Relaxed surfaces of Sr16Mn8O29 (P1)

Miller indices refer to the conventional cell with roughly a = 6.8 Å, b = 10.3 Å, c = 10.8 Å, alpha = 90.1°, beta = 90.0°, gamma = 104.2°. A slab's termination, or an adsorbate's site, needn't be the most stable one. Unless it was free, the lattice is the bulk crystal's, which may come from another functional.

A (1-10) slab (16 Mn, 58 O and 32 Sr atoms), relaxed in r2SCAN+U with the first 37 atoms held:
106
Lattice="10.803 0 0 0.0276 10.8073 0 0 0 25.6613" pbc="T T F"
O 5.615 0.189 6.541
O 8.09 2.647 6.493
Sr 5.522 2.804 6.458
O 2.902 2.908 6.53
O 5.363 5.371 6.488
O 0.067 5.46 6.498
O 8.182 8.146 6.492
O 2.652 8.318 6.506
O 0.245 10.737 6.5
Sr 2.826 0.129 6.606
Sr 2.704 5.582 6.6
Sr 0.021 8.1 6.567
Sr 8.304 10.782 6.6
Sr 0.099 2.756 6.736
Sr 8.164 5.44 6.705
Sr 5.484 8.19 6.738
Mn 0.1 0.003 8.425
Mn 5.501 0.132 8.447
O 1.495 1.283 8.43
O 9.378 1.331 8.41
O 4.421 1.712 8.425
Mn 8.158 2.732 8.42
Mn 2.853 2.813 8.436
O 6.702 3.978 8.409
O 9.642 4.105 8.442
O 1.555 4.246 8.439
Mn 5.456 5.439 8.412
Mn 0.079 5.489 8.437
O 4.066 6.684 8.416
O 9.44 6.711 8.443
O 6.834 6.912 8.434
O 1.289 6.975 8.426
Mn 2.729 8.215 8.431
Mn 8.214 8.152 8.435
O 9.697 9.366 8.412
O 3.995 9.609 8.426
O 6.955 9.627 8.442
Sr 0.123 2.745 10.223
Sr 8.17 5.424 10.237
Sr 5.468 8.198 10.221
Sr 2.82 0.156 10.306
Sr 2.718 5.594 10.299
Sr 10.814 8.094 10.312
Sr 8.283 10.784 10.29
O 5.568 0.168 10.408
O 8.113 2.647 10.382
Sr 5.544 2.804 10.381
O 2.907 2.905 10.382
O 5.376 5.376 10.354
O 0.08 5.456 10.443
O 8.183 8.149 10.427
O 2.666 8.314 10.387
O 0.203 10.746 10.372
O 0.2 2.653 12.737
O 8.097 5.363 12.749
O 5.387 8.105 12.735
O 8.191 0.041 12.756
O 2.685 0.22 12.771
O 5.598 2.885 12.825
Sr 5.501 5.517 12.778
O 2.883 5.613 12.797
O 0.066 8.154 12.774
Sr 0.061 10.801 12.84
Sr 5.491 0.093 12.944
Sr 8.279 2.677 12.858
Sr 2.853 2.867 12.867
Sr 0.084 5.448 12.945
Sr 8.16 8.135 12.929
Sr 2.703 8.292 12.864
Mn 2.724 0.113 14.734
Mn 8.207 0.051 14.736
O 9.693 1.263 14.732
O 6.951 1.529 14.732
Mn 0.112 2.711 14.717
O 1.503 3.982 14.726
O 9.383 4.039 14.724
Mn 8.152 5.437 14.72
Mn 2.845 5.518 14.742
O 6.7 6.689 14.728
O 9.635 6.81 14.741
O 1.552 6.949 14.746
Mn 0.077 8.192 14.74
Mn 5.462 8.151 14.719
O 4.077 9.389 14.729
O 9.447 9.418 14.739
O 6.845 9.622 14.729
O 1.303 9.682 14.73
O 3.986 1.508 14.753
Mn 5.52 2.842 14.753
O 4.419 4.418 14.755
Sr 5.472 0.089 16.427
Sr 0.103 5.464 16.426
Sr 8.167 8.143 16.455
O 0.22 2.637 16.643
Sr 8.292 2.686 16.558
Sr 2.833 2.835 16.563
O 8.079 5.34 16.647
O 2.893 5.605 16.648
O 5.364 8.072 16.645
Sr 2.708 8.289 16.561
Sr 0.031 10.801 16.594
O 8.171 0.051 16.677
O 2.639 0.208 16.658
O 5.624 2.891 16.654
Sr 5.521 5.512 16.704
O 0.075 8.171 16.684

A (1-10) slab with CO added as an adsorbate (1 C, 16 Mn, 59 O and 32 Sr atoms), relaxed in r2SCAN+U with the first 37 atoms held:
108
Lattice="10.803 0 0 0.0276 10.8073 0 0 0 25.6613" pbc="T T F"
O 8.172 0.051 6.479
O 2.642 0.207 6.504
O 0.219 2.638 6.519
O 5.617 2.888 6.504
O 8.076 5.337 6.517
Sr 5.52 5.511 6.458
O 2.893 5.601 6.512
O 5.36 8.068 6.52
O 0.077 8.17 6.471
Sr 8.291 2.686 6.601
Sr 2.833 2.835 6.597
Sr 2.711 8.289 6.599
Sr 0.031 10.801 6.564
Sr 5.471 0.088 6.73
Sr 0.103 5.464 6.73
Sr 8.167 8.141 6.702
Mn 2.723 0.112 8.429
Mn 8.207 0.05 8.42
O 9.689 1.264 8.427
O 3.982 1.508 8.411
O 6.947 1.525 8.423
Mn 0.109 2.711 8.445
Mn 5.516 2.84 8.406
O 1.499 3.983 8.434
O 9.381 4.04 8.44
O 4.416 4.416 8.407
Mn 8.151 5.437 8.444
Mn 2.846 5.517 8.419
O 6.7 6.687 8.434
O 9.635 6.81 8.414
O 1.553 6.949 8.411
Mn 5.463 8.148 8.447
Mn 0.08 8.193 8.417
O 4.081 9.39 8.438
O 9.45 9.419 8.413
O 6.847 9.617 8.424
O 1.304 9.681 8.426
Sr 5.491 0.089 10.214
Sr 0.083 5.445 10.213
Sr 8.16 8.133 10.229
Sr 8.274 2.673 10.302
Sr 2.853 2.864 10.294
O 5.598 2.884 10.336
Sr 2.704 8.289 10.298
Sr 0.06 10.8 10.318
O 8.188 0.037 10.401
O 2.683 0.216 10.392
O 0.198 2.652 10.423
O 8.095 5.363 10.414
Sr 5.5 5.513 10.388
O 2.884 5.611 10.364
O 5.39 8.101 10.429
O 0.066 8.154 10.383
O 0.08 5.447 12.717
O 8.176 8.141 12.734
O 5.566 0.162 12.758
O 8.107 2.643 12.781
Sr 5.541 2.793 12.788
O 2.912 2.896 12.783
O 5.371 5.365 12.821
Sr 10.811 8.086 12.847
O 2.672 8.303 12.778
O 0.202 10.737 12.786
Sr 2.824 0.149 12.858
Sr 0.127 2.737 12.936
Sr 8.168 5.416 12.925
Sr 2.719 5.587 12.866
Sr 5.468 8.195 12.945
Sr 8.279 10.778 12.871
Mn 5.499 0.123 14.724
O 1.495 1.272 14.727
O 9.375 1.32 14.748
O 4.416 1.696 14.742
Mn 8.161 2.725 14.744
Mn 2.855 2.803 14.733
O 9.647 4.093 14.717
O 1.558 4.239 14.721
Mn 0.078 5.478 14.722
O 9.435 6.701 14.713
O 6.827 6.907 14.733
O 1.286 6.968 14.732
Mn 8.209 8.143 14.728
Mn 2.728 8.204 14.736
O 9.695 9.356 14.742
O 3.996 9.596 14.743
O 6.956 9.621 14.72
Mn 0.126 10.801 14.731
O 6.709 3.98 14.762
Mn 5.459 5.43 14.762
O 4.063 6.664 14.764
Sr 0.098 2.742 16.424
Sr 5.485 8.189 16.433
Sr 8.176 5.432 16.457
Sr 2.822 0.119 16.56
O 5.615 0.168 16.628
O 2.889 2.896 16.635
Sr 2.688 5.572 16.569
Sr 10.821 8.094 16.593
Sr 8.308 10.773 16.563
O 8.103 2.638 16.667
Sr 5.528 2.779 16.72
O 5.373 5.376 16.711
O 0.066 5.453 16.661
O 8.186 8.139 16.667
O 2.645 8.307 16.659
O 0.242 10.726 16.656
C 5.74 4.316 19.2
O 5.885 5.188 19.907

A (1-10) slab with CO added as an adsorbate (1 C, 16 Mn, 59 O and 32 Sr atoms), relaxed in r2SCAN+U with the first 37 atoms held:
108
Lattice="10.803 0 0 0.0276 10.8073 0 0 0 25.6613" pbc="T T F"
O 5.615 0.189 6.541
O 8.09 2.647 6.493
Sr 5.522 2.804 6.458
O 2.902 2.908 6.53
O 5.363 5.371 6.488
O 0.067 5.46 6.498
O 8.182 8.146 6.492
O 2.652 8.318 6.506
O 0.245 10.737 6.5
Sr 2.826 0.129 6.606
Sr 2.704 5.582 6.6
Sr 0.021 8.1 6.567
Sr 8.304 10.782 6.6
Sr 0.099 2.756 6.736
Sr 8.164 5.44 6.705
Sr 5.484 8.19 6.738
Mn 0.1 0.003 8.425
Mn 5.501 0.132 8.447
O 1.495 1.283 8.43
O 9.378 1.331 8.41
O 4.421 1.712 8.425
Mn 8.158 2.732 8.42
Mn 2.853 2.813 8.436
O 6.702 3.978 8.409
O 9.642 4.105 8.442
O 1.555 4.246 8.439
Mn 5.456 5.439 8.412
Mn 0.079 5.489 8.437
O 4.066 6.684 8.416
O 9.44 6.711 8.443
O 6.834 6.912 8.434
O 1.289 6.975 8.426
Mn 2.729 8.215 8.431
Mn 8.214 8.152 8.435
O 9.697 9.366 8.412
O 3.995 9.609 8.426
O 6.955 9.627 8.442
Sr 0.125 2.746 10.217
Sr 8.166 5.43 10.24
Sr 5.472 8.2 10.215
Sr 2.826 0.154 10.307
Sr 2.721 5.594 10.303
Sr 10.811 8.093 10.307
Sr 8.277 10.782 10.293
O 5.566 0.168 10.41
O 8.109 2.647 10.38
Sr 5.543 2.804 10.38
O 2.911 2.906 10.381
O 5.378 5.378 10.359
O 0.08 5.459 10.442
O 8.183 8.149 10.427
O 2.669 8.311 10.388
O 0.205 10.742 10.37
O 0.205 2.656 12.71
O 5.41 8.112 12.732
O 8.155 0.016 12.757
O 2.702 0.207 12.771
O 5.594 2.888 12.83
O 8.073 5.394 12.752
Sr 5.502 5.503 12.796
O 2.905 5.623 12.804
O 0.063 8.15 12.771
Sr 0.067 10.798 12.831
Sr 8.274 2.68 12.853
Sr 2.861 2.86 12.866
Sr 0.08 5.45 12.944
Sr 8.171 8.135 12.943
Sr 2.69 8.285 12.866
Sr 5.5 0.112 12.97
Mn 2.743 0.098 14.74
Mn 8.215 0.061 14.743
O 9.699 1.267 14.673
O 6.965 1.544 14.727
Mn 0.111 2.715 14.678
O 1.503 3.975 14.694
O 9.387 4.052 14.689
Mn 8.143 5.449 14.73
O 9.632 6.814 14.745
O 1.538 6.941 14.746
Mn 0.07 8.192 14.727
Mn 5.471 8.163 14.652
O 4.067 9.352 14.737
O 9.452 9.425 14.726
O 1.306 9.676 14.722
O 3.99 1.503 14.756
Mn 5.52 2.836 14.761
O 4.423 4.407 14.783
Mn 2.844 5.507 14.754
O 6.691 6.71 14.791
O 6.832 9.625 14.828
Sr 0.101 5.43 16.421
Sr 5.555 0.187 16.546
Sr 8.283 8.195 16.547
Sr 0.018 0.038 16.581
O 8.255 0.121 16.642
O 2.614 0.211 16.647
O 0.212 2.645 16.608
Sr 8.334 2.702 16.553
Sr 2.808 2.824 16.561
O 8.09 5.295 16.634
O 2.832 5.551 16.646
Sr 2.577 8.283 16.592
O 5.63 2.848 16.669
O 5.122 7.891 16.674
O 0.057 8.186 16.682
Sr 5.532 5.379 16.832
C 5.648 7.951 17.937
O 6.211 9.039 18.212

A (1-10) slab with CO added as an adsorbate (1 C, 16 Mn, 59 O and 32 Sr atoms), relaxed in r2SCAN+U with the first 37 atoms held:
108
Lattice="10.803 0 0 0.0276 10.8073 0 0 0 25.6613" pbc="T T F"
O 8.172 0.051 6.479
O 2.642 0.207 6.504
O 0.219 2.638 6.519
O 5.617 2.888 6.504
O 8.076 5.337 6.517
Sr 5.52 5.511 6.458
O 2.893 5.601 6.512
O 5.36 8.068 6.52
O 0.077 8.17 6.471
Sr 8.291 2.686 6.601
Sr 2.833 2.835 6.597
Sr 2.711 8.289 6.599
Sr 0.031 10.801 6.564
Sr 5.471 0.088 6.73
Sr 0.103 5.464 6.73
Sr 8.167 8.141 6.702
Mn 2.723 0.112 8.429
Mn 8.207 0.05 8.42
O 9.689 1.264 8.427
O 3.982 1.508 8.411
O 6.947 1.525 8.423
Mn 0.109 2.711 8.445
Mn 5.516 2.84 8.406
O 1.499 3.983 8.434
O 9.381 4.04 8.44
O 4.416 4.416 8.407
Mn 8.151 5.437 8.444
Mn 2.846 5.517 8.419
O 6.7 6.687 8.434
O 9.635 6.81 8.414
O 1.553 6.949 8.411
Mn 5.463 8.148 8.447
Mn 0.08 8.193 8.417
O 4.081 9.39 8.438
O 9.45 9.419 8.413
O 6.847 9.617 8.424
O 1.304 9.681 8.426
Sr 5.491 0.091 10.214
Sr 0.083 5.448 10.211
Sr 8.161 8.136 10.228
Sr 8.275 2.675 10.301
Sr 2.853 2.866 10.293
O 5.598 2.884 10.336
Sr 2.704 8.292 10.297
Sr 0.062 10.802 10.316
O 8.189 0.039 10.4
O 2.683 0.217 10.391
O 0.198 2.652 10.423
O 8.095 5.364 10.413
Sr 5.501 5.516 10.383
O 2.884 5.613 10.363
O 5.391 8.103 10.428
O 0.067 8.155 10.382
O 0.078 5.455 12.712
O 8.175 8.148 12.73
O 5.565 0.168 12.756
O 8.106 2.653 12.776
Sr 5.543 2.796 12.786
O 2.913 2.903 12.78
O 5.375 5.372 12.81
Sr 10.811 8.094 12.844
O 2.672 8.312 12.773
O 0.207 10.745 12.783
Sr 2.824 0.156 12.857
Sr 0.128 2.742 12.934
Sr 8.171 5.423 12.92
Sr 2.714 5.593 12.86
Sr 5.467 8.207 12.942
Sr 8.28 10.783 12.868
Mn 0.101 0.002 14.728
Mn 5.501 0.132 14.723
O 1.499 1.281 14.728
O 9.378 1.329 14.738
O 4.423 1.71 14.746
Mn 8.161 2.732 14.738
Mn 2.858 2.814 14.731
O 9.645 4.101 14.713
O 1.555 4.247 14.716
Mn 5.458 5.441 14.735
Mn 0.077 5.487 14.715
O 4.059 6.67 14.749
O 9.434 6.708 14.706
O 6.825 6.916 14.731
O 1.285 6.976 14.727
Mn 2.729 8.213 14.731
Mn 8.209 8.151 14.725
O 9.696 9.364 14.738
O 3.997 9.605 14.742
O 6.958 9.631 14.718
O 6.704 3.987 14.766
Sr 0.096 2.747 16.421
Sr 5.488 8.205 16.441
Sr 8.194 5.438 16.457
Sr 2.821 0.126 16.56
O 5.619 0.182 16.625
O 2.9 2.918 16.629
Sr 2.667 5.585 16.564
Sr 10.822 8.107 16.592
O 2.64 8.318 16.649
Sr 8.311 10.784 16.561
O 8.105 2.639 16.656
Sr 5.535 2.781 16.748
O 5.357 5.415 16.691
O 0.062 5.462 16.654
O 8.187 8.146 16.659
O 0.24 10.737 16.652
C 5.574 4.867 18.726
O 5.541 5.855 19.311

A (1-10) slab with H2O added as an adsorbate (2 H, 16 Mn, 59 O and 32 Sr atoms), relaxed in r2SCAN+U with the first 37 atoms held:
109
Lattice="10.803 0 0 0.0276 10.8073 0 0 0 25.6613" pbc="T T F"
O 5.615 0.189 6.541
O 8.09 2.647 6.493
Sr 5.522 2.804 6.458
O 2.902 2.908 6.53
O 5.363 5.371 6.488
O 0.067 5.46 6.498
O 8.182 8.146 6.492
O 2.652 8.318 6.506
O 0.245 10.737 6.5
Sr 2.826 0.129 6.606
Sr 2.704 5.582 6.6
Sr 0.021 8.1 6.567
Sr 8.304 10.782 6.6
Sr 0.099 2.756 6.736
Sr 8.164 5.44 6.705
Sr 5.484 8.19 6.738
Mn 0.1 0.003 8.425
Mn 5.501 0.132 8.447
O 1.495 1.283 8.43
O 9.378 1.331 8.41
O 4.421 1.712 8.425
Mn 8.158 2.732 8.42
Mn 2.853 2.813 8.436
O 6.702 3.978 8.409
O 9.642 4.105 8.442
O 1.555 4.246 8.439
Mn 5.456 5.439 8.412
Mn 0.079 5.489 8.437
O 4.066 6.684 8.416
O 9.44 6.711 8.443
O 6.834 6.912 8.434
O 1.289 6.975 8.426
Mn 2.729 8.215 8.431
Mn 8.214 8.152 8.435
O 9.697 9.366 8.412
O 3.995 9.609 8.426
O 6.955 9.627 8.442
Sr 0.123 2.748 10.223
Sr 8.175 5.428 10.239
Sr 5.47 8.198 10.221
Sr 2.818 0.153 10.302
Sr 2.717 5.595 10.3
Sr 10.809 8.09 10.317
Sr 8.283 10.783 10.29
O 5.57 0.169 10.406
O 8.114 2.652 10.381
Sr 5.546 2.806 10.377
O 2.908 2.907 10.378
O 5.38 5.378 10.354
O 0.08 5.458 10.448
O 8.184 8.149 10.43
O 2.661 8.314 10.388
O 0.203 10.739 10.372
O 0.194 2.648 12.731
O 5.387 8.102 12.731
O 8.2 0.041 12.756
O 2.676 0.217 12.756
O 5.609 2.899 12.814
O 8.124 5.389 12.765
Sr 5.513 5.524 12.776
O 2.892 5.622 12.794
O 0.034 8.127 12.804
Sr 0.055 10.798 12.84
Sr 5.49 0.096 12.936
Sr 8.287 2.684 12.858
Sr 2.858 2.867 12.854
Sr 8.162 8.131 12.947
Sr 2.694 8.289 12.865
Sr 0.072 5.458 12.967
Mn 2.719 0.114 14.713
Mn 8.204 0.059 14.731
O 9.697 1.26 14.733
O 3.992 1.503 14.719
O 6.962 1.546 14.718
Mn 0.121 2.703 14.704
Mn 5.523 2.847 14.74
O 1.53 3.96 14.704
O 9.394 4.041 14.731
O 4.434 4.429 14.745
Mn 8.159 5.438 14.739
Mn 2.857 5.518 14.731
O 6.71 6.702 14.738
Mn 5.455 8.154 14.707
O 4.065 9.385 14.711
O 6.824 9.647 14.716
O 1.294 9.689 14.714
O 1.559 6.95 14.759
Mn 0.072 8.189 14.769
O 9.432 9.409 14.766
O 9.648 6.8 14.857
Sr 5.452 0.12 16.419
Sr 0.226 5.363 16.464
Sr 8.06 8.239 16.498
Sr 0.014 0.015 16.603
O 2.652 0.215 16.638
O 0.246 2.639 16.627
Sr 8.286 2.678 16.568
Sr 2.864 2.812 16.555
O 5.589 2.862 16.643
O 2.892 5.581 16.639
O 5.359 8.084 16.635
Sr 2.727 8.307 16.57
O 8.15 0.062 16.67
O 7.986 5.24 16.654
Sr 5.497 5.507 16.719
O 0.149 8.251 16.718
H 10.101 7.353 17.648
H 8.907 6.13 17.662
O 9.513 6.721 18.224

A (1-10) slab with H2O added as an adsorbate (2 H, 16 Mn, 59 O and 32 Sr atoms), relaxed in r2SCAN+U with the first 37 atoms held:
109
Lattice="10.803 0 0 0.0276 10.8073 0 0 0 25.6613" pbc="T T F"
O 5.615 0.189 6.541
O 8.09 2.647 6.493
Sr 5.522 2.804 6.458
O 2.902 2.908 6.53
O 5.363 5.371 6.488
O 0.067 5.46 6.498
O 8.182 8.146 6.492
O 2.652 8.318 6.506
O 0.245 10.737 6.5
Sr 2.826 0.129 6.606
Sr 2.704 5.582 6.6
Sr 0.021 8.1 6.567
Sr 8.304 10.782 6.6
Sr 0.099 2.756 6.736
Sr 8.164 5.44 6.705
Sr 5.484 8.19 6.738
Mn 0.1 0.003 8.425
Mn 5.501 0.132 8.447
O 1.495 1.283 8.43
O 9.378 1.331 8.41
O 4.421 1.712 8.425
Mn 8.158 2.732 8.42
Mn 2.853 2.813 8.436
O 6.702 3.978 8.409
O 9.642 4.105 8.442
O 1.555 4.246 8.439
Mn 5.456 5.439 8.412
Mn 0.079 5.489 8.437
O 4.066 6.684 8.416
O 9.44 6.711 8.443
O 6.834 6.912 8.434
O 1.289 6.975 8.426
Mn 2.729 8.215 8.431
Mn 8.214 8.152 8.435
O 9.697 9.366 8.412
O 3.995 9.609 8.426
O 6.955 9.627 8.442
Sr 0.126 2.745 10.22
Sr 8.164 5.432 10.241
Sr 5.475 8.193 10.22
Sr 2.82 0.157 10.305
Sr 2.722 5.593 10.301
Sr 10.807 8.091 10.31
Sr 8.281 10.78 10.29
O 5.566 0.166 10.41
O 8.109 2.646 10.38
Sr 5.543 2.809 10.38
O 2.912 2.909 10.379
O 5.377 5.38 10.36
O 0.081 5.457 10.443
O 8.18 8.151 10.428
O 2.672 8.31 10.389
O 0.203 10.74 10.369
O 0.218 2.638 12.719
O 8.053 5.42 12.744
O 8.175 0.026 12.756
O 2.676 0.23 12.759
Sr 8.272 2.664 12.849
O 5.601 2.895 12.828
Sr 5.5 5.509 12.804
O 2.902 5.619 12.803
O 5.422 8.076 12.76
O 0.055 8.15 12.773
Sr 0.054 10.8 12.835
Sr 5.498 0.115 12.948
Sr 2.859 2.872 12.863
Sr 0.092 5.451 12.944
Sr 2.682 8.284 12.858
Sr 8.165 8.132 12.955
O 9.402 4.039 14.628
Mn 8.203 0.039 14.749
Mn 2.721 0.118 14.716
O 9.69 1.262 14.713
O 3.987 1.511 14.743
O 6.948 1.528 14.726
Mn 0.12 2.707 14.687
O 1.511 3.98 14.713
Mn 8.153 5.425 14.712
O 9.633 6.802 14.749
O 1.541 6.94 14.738
Mn 0.064 8.188 14.734
Mn 5.459 8.176 14.682
O 4.068 9.392 14.656
O 9.449 9.419 14.741
O 1.301 9.68 14.721
Mn 5.524 2.851 14.761
O 4.427 4.414 14.787
Mn 2.862 5.522 14.76
O 6.832 9.625 14.763
O 6.673 6.708 14.873
Sr 5.464 0.154 16.435
Sr 0.098 5.419 16.415
Sr 8.33 2.671 16.538
Sr 0 0.012 16.58
O 2.625 0.221 16.634
O 0.215 2.649 16.618
Sr 2.835 2.85 16.554
O 8.143 5.2 16.583
Sr 8.264 8.093 16.589
Sr 2.609 8.307 16.558
O 8.188 0.061 16.673
O 5.624 2.867 16.67
O 2.892 5.613 16.654
O 0.065 8.176 16.683
O 5.126 8.308 16.696
Sr 5.632 5.434 16.854
H 5.706 7.949 17.437
O 6.712 7.216 18.399
H 6.551 7.47 19.309

A (1-10) slab with H2O added as an adsorbate (2 H, 16 Mn, 59 O and 32 Sr atoms), relaxed in r2SCAN+U with the first 37 atoms held:
109
Lattice="10.803 0 0 0.0276 10.8073 0 0 0 25.6613" pbc="T T F"
O 8.172 0.051 6.479
O 2.642 0.207 6.504
O 0.219 2.638 6.519
O 5.617 2.888 6.504
O 8.076 5.337 6.517
Sr 5.52 5.511 6.458
O 2.893 5.601 6.512
O 5.36 8.068 6.52
O 0.077 8.17 6.471
Sr 8.291 2.686 6.601
Sr 2.833 2.835 6.597
Sr 2.711 8.289 6.599
Sr 0.031 10.801 6.564
Sr 5.471 0.088 6.73
Sr 0.103 5.464 6.73
Sr 8.167 8.141 6.702
Mn 2.723 0.112 8.429
Mn 8.207 0.05 8.42
O 9.689 1.264 8.427
O 3.982 1.508 8.411
O 6.947 1.525 8.423
Mn 0.109 2.711 8.445
Mn 5.516 2.84 8.406
O 1.499 3.983 8.434
O 9.381 4.04 8.44
O 4.416 4.416 8.407
Mn 8.151 5.437 8.444
Mn 2.846 5.517 8.419
O 6.7 6.687 8.434
O 9.635 6.81 8.414
O 1.553 6.949 8.411
Mn 5.463 8.148 8.447
Mn 0.08 8.193 8.417
O 4.081 9.39 8.438
O 9.45 9.419 8.413
O 6.847 9.617 8.424
O 1.304 9.681 8.426
Sr 5.498 0.086 10.218
Sr 0.08 5.449 10.209
Sr 8.157 8.142 10.232
Sr 8.278 2.673 10.301
Sr 2.854 2.865 10.289
O 5.599 2.881 10.334
Sr 2.703 8.293 10.296
Sr 0.06 10.801 10.318
O 8.189 0.037 10.406
O 2.687 0.217 10.391
O 0.198 2.651 10.421
O 8.098 5.369 10.413
Sr 5.502 5.518 10.381
O 2.886 5.615 10.359
O 5.393 8.107 10.431
O 0.061 8.156 10.382
O 0.076 5.46 12.703
O 5.599 0.14 12.788
O 8.112 2.649 12.773
Sr 5.554 2.8 12.778
O 2.92 2.906 12.767
O 5.397 5.377 12.799
Sr 2.713 5.59 12.848
Sr 10.801 8.099 12.847
O 8.145 8.186 12.761
O 2.663 8.323 12.768
O 0.21 10.739 12.783
Sr 2.832 0.152 12.855
Sr 0.127 2.742 12.929
Sr 8.159 5.426 12.922
Sr 8.279 10.785 12.895
Sr 5.474 8.208 12.956
Mn 0.119 0.003 14.723
O 1.519 1.274 14.715
O 9.416 1.356 14.731
O 4.435 1.721 14.718
Mn 8.171 2.739 14.732
Mn 2.863 2.813 14.711
O 9.641 4.112 14.703
O 1.548 4.238 14.697
Mn 5.455 5.437 14.735
Mn 0.072 5.493 14.702
O 4.039 6.656 14.717
O 9.427 6.711 14.683
O 1.279 6.979 14.714
Mn 2.72 8.211 14.717
O 3.998 9.598 14.744
Mn 5.501 0.127 14.752
O 6.711 3.987 14.751
O 6.817 6.935 14.758
Mn 8.206 8.165 14.754
O 9.707 9.371 14.756
O 6.986 9.664 14.844
Sr 0.128 2.776 16.404
Sr 8.184 5.442 16.455
Sr 2.681 5.555 16.546
Sr 5.348 8.075 16.476
Sr 2.83 0.136 16.569
Sr 8.397 0.056 16.606
O 2.895 2.914 16.614
O 0.068 5.459 16.641
Sr 0.042 8.093 16.6
O 2.66 8.287 16.644
O 5.524 0.266 16.666
O 8.105 2.644 16.653
Sr 5.519 2.824 16.711
O 5.331 5.377 16.655
O 8.273 8.081 16.702
O 0.256 10.753 16.651
H 7.385 8.881 17.721
H 6.269 10.118 17.696
O 6.755 9.447 18.298

A (1-10) slab with H2O added as an adsorbate (2 H, 16 Mn, 59 O and 32 Sr atoms), relaxed in r2SCAN+U with the first 37 atoms held:
109
Lattice="10.803 0 0 0.0276 10.8073 0 0 0 25.6613" pbc="T T F"
O 8.172 0.051 6.479
O 2.642 0.207 6.504
O 0.219 2.638 6.519
O 5.617 2.888 6.504
O 8.076 5.337 6.517
Sr 5.52 5.511 6.458
O 2.893 5.601 6.512
O 5.36 8.068 6.52
O 0.077 8.17 6.471
Sr 8.291 2.686 6.601
Sr 2.833 2.835 6.597
Sr 2.711 8.289 6.599
Sr 0.031 10.801 6.564
Sr 5.471 0.088 6.73
Sr 0.103 5.464 6.73
Sr 8.167 8.141 6.702
Mn 2.723 0.112 8.429
Mn 8.207 0.05 8.42
O 9.689 1.264 8.427
O 3.982 1.508 8.411
O 6.947 1.525 8.423
Mn 0.109 2.711 8.445
Mn 5.516 2.84 8.406
O 1.499 3.983 8.434
O 9.381 4.04 8.44
O 4.416 4.416 8.407
Mn 8.151 5.437 8.444
Mn 2.846 5.517 8.419
O 6.7 6.687 8.434
O 9.635 6.81 8.414
O 1.553 6.949 8.411
Mn 5.463 8.148 8.447
Mn 0.08 8.193 8.417
O 4.081 9.39 8.438
O 9.45 9.419 8.413
O 6.847 9.617 8.424
O 1.304 9.681 8.426
Sr 5.484 0.084 10.216
Sr 0.084 5.447 10.21
Sr 8.157 8.137 10.224
Sr 8.274 2.672 10.297
Sr 2.853 2.861 10.289
O 5.597 2.885 10.334
Sr 2.709 8.299 10.299
Sr 0.066 10.803 10.317
O 8.191 0.037 10.4
O 2.683 0.214 10.395
O 0.2 2.65 10.419
O 8.093 5.363 10.411
Sr 5.498 5.519 10.385
O 2.883 5.619 10.364
O 5.386 8.101 10.429
O 0.073 8.157 10.382
O 5.51 0.128 12.738
O 0.083 5.456 12.697
O 8.182 8.14 12.721
O 8.098 2.623 12.769
Sr 5.539 2.808 12.777
O 2.908 2.907 12.773
O 5.359 5.385 12.811
Sr 10.798 8.101 12.838
O 2.712 8.356 12.814
O 0.216 10.742 12.784
Sr 2.832 0.161 12.885
Sr 0.134 2.731 12.926
Sr 8.163 5.426 12.915
Sr 2.723 5.579 12.86
Sr 8.292 10.782 12.866
Sr 5.468 8.196 12.964
Mn 5.513 0.14 14.702
O 1.492 1.299 14.73
O 9.388 1.334 14.741
O 4.412 1.708 14.724
Mn 8.172 2.737 14.723
Mn 2.855 2.808 14.718
O 6.709 3.985 14.73
O 9.647 4.103 14.671
O 1.559 4.243 14.711
Mn 0.077 5.484 14.696
O 9.435 6.71 14.707
O 6.833 6.909 14.72
O 1.274 6.984 14.677
Mn 2.721 8.188 14.723
Mn 8.199 8.151 14.705
O 9.687 9.374 14.728
O 6.948 9.615 14.682
Mn 0.149 10.804 14.739
Mn 5.455 5.454 14.761
O 4.041 6.67 14.776
O 3.955 9.591 14.919
Sr 0.069 2.761 16.407
Sr 8.156 5.419 16.439
Sr 8.3 0 16.548
O 5.801 0.333 16.53
O 2.919 2.899 16.632
O 0.056 5.443 16.631
Sr 2.702 5.492 16.573
Sr 10.718 8.063 16.582
Sr 5.582 8.272 16.556
Sr 2.897 0.263 16.683
O 8.152 2.709 16.654
Sr 5.572 2.819 16.694
O 5.387 5.358 16.673
O 2.42 8.06 16.723
O 8.169 8.16 16.658
O 0.273 10.714 16.651
H 2.995 8.528 17.4
O 4.014 9.36 18.272
H 3.872 9.194 19.205
